Relaxed structures: I4/mmm NbPd3(001) on Fm-3m TaN(100)

5 cells of NbPd3(001) on 8 of TaN(100), with [2-10] along [001]; the film is strained by +0.7% and +0.7% in the plane and −0.6% along its normal. The learned potential PET-MAD placed the film on the substrate, for up to three pairs of terminations. DFT then relaxed up to 6 Å on each side of the interface, with the rest of the substrate held and the rest of the film rigid, and the same atoms of each slab alone.

The interface (48 N, 15 Nb, 45 Pd and 48 Ta atoms), relaxed in r2SCAN+rVV10:
156
Lattice="6.2063 6.2063 0 -6.2063 6.2063 0 0 0 38.4" pbc="T T F"
N -0.277 3.003 7.432
N 2.826 3.003 7.432
N -3.381 6.106 7.432
N -0.277 6.106 7.432
N 2.826 6.106 7.432
N 5.929 6.106 7.432
N -0.277 9.209 7.432
N 2.826 9.209 7.432
Ta 1.272 1.448 7.793
Ta -1.831 4.551 7.793
Ta 1.272 4.551 7.793
Ta 4.376 4.551 7.793
Ta -1.831 7.654 7.793
Ta 1.272 7.654 7.793
Ta 4.376 7.654 7.793
Ta 1.272 10.757 7.793
Ta -0.238 3.025 9.719
Ta 2.865 3.025 9.719
Ta -3.341 6.128 9.719
Ta -0.238 6.128 9.719
Ta 2.865 6.128 9.719
Ta 5.969 6.128 9.719
Ta -0.238 9.231 9.719
Ta 2.865 9.231 9.719
N 1.314 1.476 9.97
N -1.789 4.58 9.97
N 1.314 4.58 9.97
N 4.418 4.579 9.97
N -1.789 7.683 9.97
N 1.314 7.683 9.97
N 4.418 7.683 9.97
N 1.314 10.786 9.97
N -0.301 3.011 11.973
N 2.802 3.011 11.973
N -3.404 6.114 11.973
N -0.301 6.114 11.973
N 2.802 6.114 11.973
N 5.905 6.114 11.973
N -0.301 9.217 11.973
N 2.802 9.217 11.973
Ta 1.259 1.462 12.185
Ta -1.844 4.565 12.185
Ta 1.259 4.565 12.185
Ta 4.362 4.565 12.185
Ta -1.844 7.668 12.185
Ta 1.259 7.668 12.185
Ta 4.362 7.668 12.185
Ta 1.259 10.771 12.185
Ta 2.764 2.969 14.199
Ta -0.102 3.075 14.205
Ta -0.383 6.129 14.177
Ta 3.021 6.139 14.225
Ta -3.266 6.176 14.17
Ta 5.754 6.154 14.234
N 4.378 7.921 14.206
Ta -0.141 9.168 14.208
Ta 2.652 9.271 14.216
N 1.359 4.73 14.251
N 1.222 10.969 14.252
N 4.404 4.405 14.418
N -1.834 4.485 14.44
N 1.317 7.518 14.437
N 1.249 1.353 14.455
N -1.799 7.742 14.523
Ta 4.39 7.567 16.268
N 2.823 2.945 16.436
Ta 1.268 4.474 16.371
N -3.362 6.045 16.405
N -0.232 6.113 16.405
N -0.331 9.196 16.436
Ta 1.283 10.635 16.361
N -0.259 2.934 16.455
N 5.947 6.042 16.481
N 2.793 6.098 16.471
N 2.904 9.194 16.452
Ta 1.315 1.409 16.701
Ta 4.371 4.53 16.671
Ta -1.798 4.57 16.692
Ta 1.263 7.664 16.673
Ta -1.821 7.623 16.752
N 4.398 7.655 18.307
N 1.283 4.552 18.401
N 1.283 10.753 18.395
Ta 2.906 3.089 18.689
Ta -0.363 6.012 18.682
Ta -3.462 6.19 18.687
Ta -0.179 9.122 18.686
Ta -0.472 3.142 18.779
Ta 3.047 5.974 18.772
Ta 6.067 6.3 18.793
Ta 2.692 9.007 18.764
N 1.258 1.746 18.898
N -2.123 4.537 18.888
N 1.298 7.356 18.867
N -1.527 10.764 18.879
N -1.828 7.655 19.087
Pd 4.372 7.655 20.917
Nb 0.856 2.228 21.004
Nb -2.6 4.139 20.995
Nb 1.688 6.892 20.992
Nb -1.056 11.177 21.005
Pd 2.699 4.143 21.125
Pd -0.15 4.978 21.131
Pd -4.51 5.981 21.13
Pd 0.863 9.339 21.125
Nb -1.82 7.658 21.186
Pd -0.012 0.772 23.107
Pd -1.152 3.268 23.107
Pd -2.409 5.792 23.131
Pd 3.703 5.838 23.112
Pd 0.04 7.071 23.133
Pd -3.688 8.239 23.131
Pd 2.56 8.331 23.11
Pd -1.24 9.518 23.136
Pd 1.277 4.55 23.343
Pd 1.276 10.76 23.343
Pd 0.647 2.628 25.106
Pd -3.006 3.923 25.107
Nb 3.136 3.934 25.118
Nb -0.583 5.168 25.117
Nb -4.312 6.412 25.116
Pd 1.906 6.474 25.108
Pd -1.826 7.654 25.127
Nb 4.379 7.656 25.095
Nb 0.661 8.899 25.118
Pd -0.647 11.388 25.108
Pd 0.035 0.828 27.082
Pd -1.206 3.311 27.082
Pd 1.277 4.552 27.082
Pd -2.447 5.793 27.082
Pd 3.759 5.794 27.082
Pd 0.035 7.035 27.082
Pd -3.688 8.276 27.082
Pd 2.518 8.275 27.082
Pd -1.206 9.517 27.082
Pd 1.277 10.759 27.082
Nb 0.657 2.693 29.101
Nb -3.066 3.935 29.101
Pd 3.136 3.934 29.077
Pd -0.588 5.175 29.077
Pd -4.312 6.417 29.077
Nb 1.899 6.417 29.101
Nb -1.825 7.658 29.101
Pd 4.377 7.658 29.077
Pd 0.653 8.899 29.077
Nb -0.584 11.382 29.101
Pd 0.035 0.831 30.929
Pd -1.205 3.313 30.929
Pd 1.277 4.555 30.929
Pd -2.447 5.796 30.929
Pd 3.759 5.796 30.929
Pd 0.036 7.037 30.929
Pd -3.688 8.278 30.929
Pd 2.518 8.278 30.929
Pd -1.206 9.52 30.929
Pd 1.277 10.761 30.929

The strained slab of I4/mmm NbPd3(001) alone (15 Nb and 45 Pd atoms), relaxed in r2SCAN+rVV10:
60
Lattice="6.2063 6.2063 0 -6.2063 6.2063 0 0 0 23.04" pbc="T T F"
Pd 3.157 3.929 6.641
Pd -0.567 5.17 6.641
Pd -4.29 6.412 6.641
Pd 4.399 7.653 6.641
Pd 0.675 8.894 6.641
Nb 0.676 2.689 6.696
Nb -3.047 3.931 6.696
Nb 1.918 6.413 6.696
Nb -1.806 7.654 6.696
Nb -0.565 11.378 6.696
Pd 0.055 0.827 8.608
Pd -1.186 3.309 8.608
Pd 1.296 4.551 8.608
Pd -2.428 5.792 8.608
Pd 3.779 5.792 8.608
Pd 0.055 7.033 8.608
Pd -3.669 8.274 8.608
Pd 2.537 8.275 8.608
Pd -1.186 9.516 8.608
Pd 1.296 10.757 8.608
Pd 0.676 2.688 10.602
Pd -3.048 3.929 10.602
Nb 3.158 3.929 10.625
Nb -0.566 5.171 10.625
Nb -4.29 6.412 10.625
Pd 1.917 6.412 10.602
Pd -1.807 7.653 10.602
Nb 4.399 7.653 10.625
Nb 0.676 8.895 10.625
Pd -0.566 11.377 10.602
Pd 0.055 0.825 12.566
Pd -1.186 3.308 12.566
Pd 1.296 4.549 12.566
Pd -2.427 5.79 12.566
Pd 3.779 5.791 12.566
Pd 0.055 7.032 12.566
Pd -3.669 8.274 12.566
Pd 2.538 8.273 12.566
Pd -1.186 9.514 12.566
Pd 1.296 10.756 12.566
Nb 0.677 2.691 14.585
Nb -3.047 3.932 14.585
Pd 3.155 3.931 14.561
Pd -0.568 5.173 14.561
Pd -4.292 6.414 14.561
Nb 1.918 6.415 14.585
Nb -1.805 7.656 14.585
Pd 4.397 7.655 14.561
Pd 0.673 8.896 14.561
Nb -0.564 11.38 14.585
Pd 0.055 0.828 16.413
Pd -1.186 3.311 16.413
Pd 1.296 4.552 16.413
Pd -2.427 5.793 16.413
Pd 3.779 5.793 16.413
Pd 0.055 7.034 16.413
Pd -3.668 8.276 16.413
Pd 2.538 8.276 16.413
Pd -1.186 9.517 16.413
Pd 1.297 10.758 16.413

The interface (48 N, 15 Nb, 45 Pd and 48 Ta atoms), relaxed in r2SCAN+rVV10:
156
Lattice="6.2063 6.2063 0 -6.2063 6.2063 0 0 0 38.4" pbc="T T F"
N -0.277 3.003 7.412
N 2.826 3.003 7.412
N -3.381 6.106 7.412
N -0.277 6.106 7.412
N 2.826 6.106 7.412
N 5.929 6.106 7.412
N -0.277 9.209 7.412
N 2.826 9.209 7.412
Ta 1.272 1.448 7.773
Ta -1.831 4.551 7.773
Ta 1.272 4.551 7.773
Ta 4.376 4.551 7.773
Ta -1.831 7.654 7.773
Ta 1.272 7.654 7.773
Ta 4.376 7.654 7.773
Ta 1.272 10.757 7.773
Ta -0.238 3.025 9.698
Ta 2.865 3.025 9.698
Ta -3.341 6.128 9.698
Ta -0.238 6.128 9.698
Ta 2.865 6.128 9.698
Ta 5.969 6.128 9.698
Ta -0.238 9.231 9.698
Ta 2.865 9.231 9.698
N 1.314 1.476 9.95
N -1.789 4.58 9.95
N 1.314 4.58 9.95
N 4.418 4.579 9.95
N -1.789 7.683 9.95
N 1.314 7.683 9.95
N 4.418 7.683 9.95
N 1.314 10.786 9.95
N -0.301 3.011 11.953
N 2.802 3.011 11.953
N -3.404 6.114 11.953
N -0.301 6.114 11.953
N 2.802 6.114 11.953
N 5.905 6.114 11.953
N -0.301 9.217 11.953
N 2.802 9.217 11.953
Ta 1.259 1.462 12.165
Ta -1.844 4.565 12.165
Ta 1.259 4.565 12.165
Ta 4.362 4.565 12.165
Ta -1.844 7.668 12.165
Ta 1.259 7.668 12.165
Ta 4.362 7.668 12.165
Ta 1.259 10.771 12.165
Ta -0.075 3.034 14.197
Ta 2.632 3.01 14.2
Ta -3.378 5.955 14.173
Ta 3.003 6.1 14.209
Ta 5.763 6.156 14.209
Ta -0.257 6.294 14.174
N 4.354 7.901 14.241
N -1.796 10.556 14.238
N 1.272 1.274 14.348
N -1.627 4.574 14.275
N 1.291 4.769 14.343
N -2.018 7.677 14.277
N 1.507 7.656 14.291
Ta -0.241 9.035 14.257
Ta 2.807 9.417 14.263
N 1.054 10.805 14.285
N -0.406 3.034 16.393
N 2.96 3.005 16.394
Ta -1.964 4.599 16.405
Ta 4.352 4.695 16.377
N -0.27 5.999 16.442
N -3.385 6.242 16.445
Ta -1.69 7.643 16.408
Ta 4.406 7.552 16.379
Ta 1.144 7.668 16.421
N 2.842 9.098 16.449
N -0.291 9.355 16.436
Ta 1.408 10.778 16.41
Ta 1.275 1.563 16.536
Ta 1.277 4.474 16.526
N 2.749 6.132 16.466
N 6.01 6.115 16.468
N -1.835 4.548 18.527
N 4.315 4.659 18.464
N 1.331 7.642 18.521
N 4.447 7.579 18.468
N -1.82 7.693 18.538
N 1.227 10.807 18.506
Ta -0.175 2.922 18.62
Ta 2.729 3.108 18.622
Ta -0.267 9.113 18.629
Ta 2.817 9.333 18.645
N 1.345 4.665 18.738
Ta -0.236 6.005 18.675
Ta -3.41 6.245 18.676
N 1.21 1.371 18.756
Ta 5.924 5.944 19.153
Ta 2.841 6.298 19.161
Pd -4.297 4.96 21.1
Pd 0.693 7.262 21.102
Pd 0.625 1.202 21.203
Pd -0.61 3.611 21.224
Pd 1.977 4.814 21.208
Pd -1.799 6.11 21.183
Pd -2.992 8.614 21.22
Pd 3.117 8.565 21.167
Pd -0.518 9.871 21.166
Pd 4.401 6.115 21.302
Nb -1.17 1.796 23.131
Pd 1.302 3.008 23.125
Pd -2.462 4.245 23.082
Nb 3.775 4.222 23.129
Nb 0.05 5.513 23.079
Nb -3.655 6.714 23.077
Pd 2.514 6.744 23.139
Pd -1.143 7.981 23.081
Nb 1.301 9.216 23.058
Pd 0.088 11.689 23.137
Pd 0.685 1.148 25.115
Pd -0.568 3.64 25.105
Pd -4.278 4.869 25.111
Pd 1.918 4.871 25.114
Pd -1.802 6.113 25.089
Pd 4.404 6.113 25.105
Pd 0.674 7.358 25.112
Pd -3.036 8.587 25.105
Pd 3.158 8.599 25.111
Pd -0.555 9.833 25.11
Nb 1.299 3.01 27.049
Nb -2.425 4.251 27.049
Nb 2.54 6.733 27.049
Nb -1.183 7.975 27.049
Nb 0.058 11.698 27.049
Pd -1.179 1.769 27.082
Pd 3.786 4.251 27.082
Pd 0.062 5.493 27.082
Pd -3.661 6.734 27.082
Pd 1.304 9.216 27.082
Pd 0.683 1.148 29.069
Pd -0.556 3.63 29.07
Pd -4.28 4.871 29.07
Pd 1.925 4.871 29.069
Pd -1.799 6.113 29.069
Pd 4.409 6.112 29.07
Pd 0.685 7.354 29.07
Pd -3.039 8.595 29.07
Pd 3.166 8.595 29.069
Pd -0.558 9.836 29.069
Nb -1.178 1.774 30.958
Pd 1.303 3.012 31.038
Pd -2.421 4.254 31.038
Nb 3.787 4.257 30.958
Nb 0.063 5.498 30.958
Nb -3.661 6.739 30.958
Pd 2.544 6.736 31.038
Pd -1.179 7.978 31.038
Nb 1.304 9.222 30.958
Pd 0.062 11.701 31.038

The strained slab of I4/mmm NbPd3(001) alone (15 Nb and 45 Pd atoms), relaxed in r2SCAN+rVV10:
60
Lattice="6.2063 6.2063 0 -6.2063 6.2063 0 0 0 23.04" pbc="T T F"
Pd 0.695 1.144 6.636
Pd -0.546 3.627 6.636
Pd -4.27 4.868 6.636
Pd 1.936 4.868 6.636
Pd -1.788 6.109 6.636
Pd 4.418 6.109 6.636
Pd 0.695 7.351 6.636
Pd -3.029 8.592 6.636
Pd 3.177 8.592 6.636
Pd -0.546 9.833 6.636
Nb -1.167 1.765 8.479
Pd 1.315 3.006 8.465
Pd -2.408 4.248 8.465
Nb 3.798 4.247 8.479
Nb 0.074 5.488 8.479
Nb -3.65 6.73 8.479
Pd 2.557 6.73 8.465
Pd -1.167 7.972 8.465
Nb 1.315 9.212 8.479
Pd 0.074 11.695 8.465
Pd 0.695 1.144 10.486
Pd -0.547 3.627 10.486
Pd -4.271 4.868 10.486
Pd 1.936 4.868 10.486
Pd -1.788 6.109 10.486
Pd 4.418 6.109 10.486
Pd 0.694 7.35 10.486
Pd -3.03 8.592 10.486
Pd 3.177 8.591 10.486
Pd -0.547 9.833 10.486
Nb 1.313 3.005 12.423
Nb -2.411 4.247 12.423
Nb 2.554 6.729 12.423
Nb -1.17 7.97 12.423
Nb 0.071 11.694 12.423
Pd -1.165 1.764 12.456
Pd 3.8 4.247 12.456
Pd 0.076 5.488 12.456
Pd -3.648 6.729 12.456
Pd 1.317 9.212 12.456
Pd 0.697 1.143 14.443
Pd -0.543 3.626 14.444
Pd -4.266 4.867 14.444
Pd 1.938 4.867 14.443
Pd -1.786 6.108 14.443
Pd 4.422 6.108 14.444
Pd 0.699 7.349 14.444
Pd -3.025 8.591 14.444
Pd 3.179 8.591 14.443
Pd -0.544 9.832 14.443
Nb -1.165 1.77 16.332
Nb 3.8 4.253 16.332
Nb 0.077 5.494 16.332
Nb -3.647 6.735 16.332
Nb 1.318 9.218 16.332
Pd 1.317 3.008 16.412
Pd -2.407 4.249 16.412
Pd 2.558 6.732 16.412
Pd -1.166 7.973 16.412
Pd 0.075 11.697 16.412
